Relaxed structures from a DFT study of Mo(C6H6)2 adsorbed on amorphous SiO2 with 4.1 OH per nm²

They can include metastable forms and reference structures, such as a clean host or a free molecule. Learned potentials proposed many of the starting structures, and made any amorphous part.

A slab (C12H24MoO60Si29), relaxed in r2SCAN+rVV10 with the first 34 atoms held:
126
Lattice="12.0481 0 0 -0.1842 12.0409 0 0 0 32" pbc="T T F"
H 6.495 8.504 5
H 1.397 2.37 5.221
H 5.891 4.253 5.189
H 11.44 11.547 5.236
O 0.269 11.591 5.618
O 0.771 2.226 5.933
O 8.161 3.645 6.092
H 10.633 4.226 6.212
Si 6.606 3.958 6.436
Si 6.571 8.685 6.449
Si 0.771 0.764 6.654
O 7.192 10.182 6.744
H 2.94 4.14 6.884
Si 9.444 3.98 7.027
O 5.941 2.668 7.147
O 7.549 7.546 7.092
O 5.076 8.57 7.086
O 2.237 0.405 7.21
O 6.488 5.182 7.481
O 9.145 0.083 7.704
O 11.695 0.874 7.784
O 9.067 5.368 7.81
O 3.884 10.753 7.875
O 9.703 2.679 7.951
Si 7.654 6.183 7.968
Si 7.948 10.878 8
Si 3.326 0.06 8.346
Si 10.2 1.178 8.301
Si 4.285 9.267 8.312
O 8.806 9.659 8.647
O 2.967 8.441 8.835
O 6.863 11.426 9.101
O 5.329 9.28 9.562
O 2.308 11.819 9.685
Si 3.01 4.285 8.326
O 2.986 5.88 8.47
O 4.471 1.164 8.661
Si 5.366 2.515 8.669
O 4.382 3.747 8.988
O 1.8 3.551 9.121
O 7.322 6.415 9.537
Si 2.838 7.022 9.57
O 6.532 2.623 9.806
O 10.357 1.1 9.904
Si 9.195 9.471 10.216
O 1.385 6.816 10.268
O 10.682 9.991 10.507
Si 1.302 3.303 10.644
O 11.731 3.283 10.559
O 4.126 7.025 10.572
O 9 7.957 10.713
Si 7.106 11.49 10.706
O 9.043 3.179 10.786
Si 10.455 2.364 10.922
Si 4.96 8.393 10.907
O 7.966 0.861 11.037
Si 7.607 2.434 11.011
Si 7.658 7.077 10.966
Si 2.009 0.273 11.143
O 8.171 10.355 11.101
O 1.939 1.907 11.209
O 0.341 11.762 11.402
O 6.404 7.985 11.49
O 1.728 4.587 11.574
Si 1.186 6.121 11.726
O 5.864 11.329 11.731
Si 11.407 10.567 11.831
O 3.975 9.25 11.851
O 7.949 6.046 12.171
O 2.776 11.618 12.262
O 10.735 1.834 12.417
O 11.744 6.089 12.377
O 0.183 9.3 12.411
O 7.114 2.761 12.517
O 1.971 7.183 12.691
O 10.326 11.227 12.866
Si 3.374 10.27 12.953
Si 1.169 8.442 13.375
Si 5.954 11.282 13.382
Si 10.303 0.697 13.488
H 8.025 10.437 13.53
H 0.756 3.079 13.605
Si 8.269 6.449 13.726
O 9.744 7.151 13.747
O 8.75 0.981 13.82
Si 7.373 1.866 13.876
Si 11.229 6.551 13.871
O 2.28 9.496 13.877
O 7.135 10.269 13.863
O 4.573 10.676 13.941
O 6.227 0.73 13.963
H 7.062 8.331 14.129
C 1.601 3.053 14.284
H 1.669 0.884 14.386
H 1.847 5.223 14.38
O 7.155 7.398 14.377
O 0.196 7.7 14.45
O 8.375 5.095 14.626
C 2.122 1.81 14.717
C 2.2 4.259 14.727
O 11.23 0.735 14.799
H 9.287 4.921 14.921
O 11.11 5.278 14.872
H 7.539 3.716 15.057
H 11.648 1.535 15.159
O 7.273 2.782 15.181
H 11.869 4.792 15.259
C 3.229 1.774 15.595
C 3.307 4.222 15.607
H 3.622 0.822 15.927
H 3.759 5.146 15.945
C 3.819 2.979 16.042
Mo 1.596 3.049 16.576
H 4.667 2.947 16.714
H 10.536 3.043 16.825
H 11.625 0.873 17.419
C 11.477 3.039 17.365
H 11.607 5.205 17.499
C 0.038 1.807 17.713
C 0.034 4.263 17.748
C 1.247 1.803 18.447
C 1.248 4.256 18.476
H 1.722 0.863 18.699
C 1.852 3.025 18.828
H 1.715 5.191 18.758
H 2.789 3.018 19.37

A slab (C12H24MoO60Si29), relaxed in r2SCAN+rVV10 with the first 34 atoms held:
126
Lattice="12.0481 0 0 -0.1842 12.0409 0 0 0 32" pbc="T T F"
H 6.495 8.504 5
H 1.397 2.37 5.221
H 5.891 4.253 5.189
H 11.44 11.547 5.236
O 0.269 11.591 5.618
O 0.771 2.226 5.933
O 8.161 3.645 6.092
H 10.633 4.226 6.212
Si 6.606 3.958 6.436
Si 6.571 8.685 6.449
Si 0.771 0.764 6.654
O 7.192 10.182 6.744
H 2.94 4.14 6.884
Si 9.444 3.98 7.027
O 5.941 2.668 7.147
O 7.549 7.546 7.092
O 5.076 8.57 7.086
O 2.237 0.405 7.21
O 6.488 5.182 7.481
O 9.145 0.083 7.704
O 11.695 0.874 7.784
O 9.067 5.368 7.81
O 3.884 10.753 7.875
O 9.703 2.679 7.951
Si 7.654 6.183 7.968
Si 7.948 10.878 8
Si 3.326 0.06 8.346
Si 10.2 1.178 8.301
Si 4.285 9.267 8.312
O 8.806 9.659 8.647
O 2.967 8.441 8.835
O 6.863 11.426 9.101
O 5.329 9.28 9.562
O 2.308 11.819 9.685
Si 3.016 4.301 8.33
O 3.019 5.896 8.471
O 4.473 1.163 8.661
Si 5.369 2.514 8.671
O 4.381 3.742 8.99
O 1.796 3.613 9.15
O 7.323 6.419 9.537
Si 2.848 7.025 9.583
O 6.533 2.623 9.813
O 10.362 1.1 9.902
Si 9.206 9.467 10.207
O 1.408 6.786 10.297
O 10.701 9.986 10.447
O 11.73 3.287 10.571
O 4.129 7.04 10.593
Si 1.297 3.327 10.665
O 9.01 7.956 10.714
Si 7.12 11.488 10.704
O 9.052 3.176 10.791
Si 10.462 2.355 10.932
Si 4.967 8.408 10.916
O 7.98 0.859 11.028
Si 7.617 2.43 11.011
Si 7.663 7.081 10.966
Si 2.014 0.295 11.136
O 8.186 10.352 11.095
O 1.958 1.929 11.196
O 0.336 11.803 11.367
O 6.412 7.992 11.494
O 1.704 4.579 11.652
O 5.885 11.329 11.738
Si 1.19 6.129 11.772
Si 11.43 10.575 11.763
O 3.985 9.279 11.854
O 7.956 6.043 12.166
O 0.267 9.33 12.293
O 2.786 11.657 12.259
O 10.746 1.809 12.418
O 11.742 6.14 12.414
O 7.137 2.746 12.525
O 1.978 7.204 12.722
O 10.318 11.183 12.791
Si 3.39 10.312 12.951
Si 1.19 8.508 13.339
H 2.882 2.622 13.415
Si 5.982 11.274 13.388
Si 10.33 0.636 13.46
H 8.035 10.383 13.515
Si 8.282 6.439 13.721
O 9.724 7.201 13.746
O 8.782 0.944 13.814
Si 7.421 1.846 13.878
H 0.6 3.525 13.905
Si 11.231 6.668 13.889
O 2.295 9.543 13.871
O 7.147 10.242 13.865
O 4.589 10.699 13.943
O 6.263 0.723 13.975
H 7.03 8.271 14.172
H 3.503 6.313 14.337
C 2.458 2.513 14.404
O 7.132 7.332 14.391
O 0.159 7.867 14.414
O 8.458 5.07 14.593
C 1.179 3.051 14.691
O 11.271 0.584 14.755
H 5.369 4.786 14.97
H 9.341 4.979 14.988
O 11.214 5.47 14.986
H 11.774 1.347 15.069
H 7.64 3.688 15.054
H 4.184 1.475 15.206
O 7.325 2.77 15.179
C 3.557 5.917 15.343
C 3.195 1.859 15.42
H 0.018 5.187 15.37
C 4.62 5.06 15.703
C 0.639 2.939 16.011
H 1.757 6.923 16.028
H 11.699 3.324 16.239
Mo 2.678 3.94 16.158
C 2.562 6.249 16.294
C 2.657 1.744 16.726
C 1.385 2.285 17.026
C 4.699 4.542 17.017
H 5.503 3.864 17.276
H 3.238 1.266 17.505
C 2.636 5.726 17.608
H 0.978 2.203 18.027
C 3.707 4.877 17.97
H 1.875 5.98 18.336
H 3.76 4.468 18.971

A slab (C12H24MoO60Si29), relaxed in r2SCAN+rVV10 with the first 34 atoms held:
126
Lattice="12.0481 0 0 -0.1842 12.0409 0 0 0 32" pbc="T T F"
H 6.495 8.504 5
H 1.397 2.37 5.221
H 5.891 4.253 5.189
H 11.44 11.547 5.236
O 0.269 11.591 5.618
O 0.771 2.226 5.933
O 8.161 3.645 6.092
H 10.633 4.226 6.212
Si 6.606 3.958 6.436
Si 6.571 8.685 6.449
Si 0.771 0.764 6.654
O 7.192 10.182 6.744
H 2.94 4.14 6.884
Si 9.444 3.98 7.027
O 5.941 2.668 7.147
O 7.549 7.546 7.092
O 5.076 8.57 7.086
O 2.237 0.405 7.21
O 6.488 5.182 7.481
O 9.145 0.083 7.704
O 11.695 0.874 7.784
O 9.067 5.368 7.81
O 3.884 10.753 7.875
O 9.703 2.679 7.951
Si 7.654 6.183 7.968
Si 7.948 10.878 8
Si 3.326 0.06 8.346
Si 10.2 1.178 8.301
Si 4.285 9.267 8.312
O 8.806 9.659 8.647
O 2.967 8.441 8.835
O 6.863 11.426 9.101
O 5.329 9.28 9.562
O 2.308 11.819 9.685
Si 3.016 4.3 8.331
O 3.019 5.895 8.469
O 4.473 1.163 8.661
Si 5.369 2.513 8.671
O 4.381 3.742 8.99
O 1.798 3.611 9.153
O 7.324 6.418 9.537
Si 2.849 7.024 9.581
O 6.534 2.622 9.81
O 10.362 1.1 9.903
Si 9.206 9.467 10.207
O 1.407 6.784 10.293
O 10.702 9.985 10.447
O 11.731 3.285 10.575
O 4.129 7.038 10.591
Si 1.299 3.325 10.669
O 9.01 7.955 10.713
Si 7.119 11.487 10.704
O 9.052 3.175 10.793
Si 10.462 2.354 10.934
Si 4.967 8.407 10.915
O 7.979 0.858 11.029
Si 7.617 2.429 11.01
Si 7.664 7.08 10.966
Si 2.014 0.293 11.137
O 8.185 10.35 11.094
O 1.958 1.927 11.2
O 0.337 11.798 11.372
O 6.412 7.99 11.493
O 1.706 4.579 11.653
O 5.885 11.329 11.738
Si 1.19 6.129 11.769
Si 11.427 10.573 11.766
O 3.986 9.276 11.854
O 7.958 6.044 12.168
O 0.256 9.326 12.304
O 2.789 11.655 12.258
O 10.744 1.806 12.421
O 11.742 6.14 12.41
O 7.131 2.747 12.522
O 1.978 7.206 12.716
O 10.309 11.183 12.787
Si 3.391 10.31 12.951
Si 1.189 8.505 13.342
Si 5.98 11.275 13.389
Si 10.321 0.633 13.461
H 2.881 2.515 13.468
H 8.035 10.385 13.513
Si 8.284 6.441 13.723
O 9.727 7.2 13.748
O 8.774 0.947 13.813
Si 7.412 1.848 13.876
H 0.609 3.481 13.898
Si 11.234 6.663 13.888
O 2.294 9.542 13.87
O 7.147 10.247 13.866
O 4.589 10.695 13.944
O 6.254 0.725 13.975
H 7.032 8.275 14.174
H 3.392 6.299 14.358
O 7.136 7.337 14.392
O 0.168 7.854 14.42
C 2.435 2.436 14.451
O 8.457 5.072 14.595
C 1.163 3.009 14.702
O 11.257 0.57 14.759
H 5.285 4.761 14.872
H 7.636 3.693 15.049
H 9.341 4.977 14.986
O 11.215 5.459 14.978
H 11.751 1.332 15.086
O 7.316 2.776 15.175
H 4.123 1.38 15.307
H 0.017 5.172 15.364
C 3.493 5.885 15.352
C 3.138 1.788 15.495
C 4.573 5.022 15.645
C 0.596 2.933 16.013
H 1.729 6.881 16.139
H 11.657 3.337 16.213
Mo 2.653 3.895 16.177
C 2.545 6.202 16.355
C 2.574 1.713 16.793
C 4.716 4.483 16.945
C 1.307 2.286 17.057
H 5.531 3.802 17.155
H 3.129 1.24 17.594
C 2.683 5.657 17.656
C 3.771 4.803 17.95
H 0.879 2.233 18.05
H 1.959 5.898 18.424
H 3.872 4.379 18.942
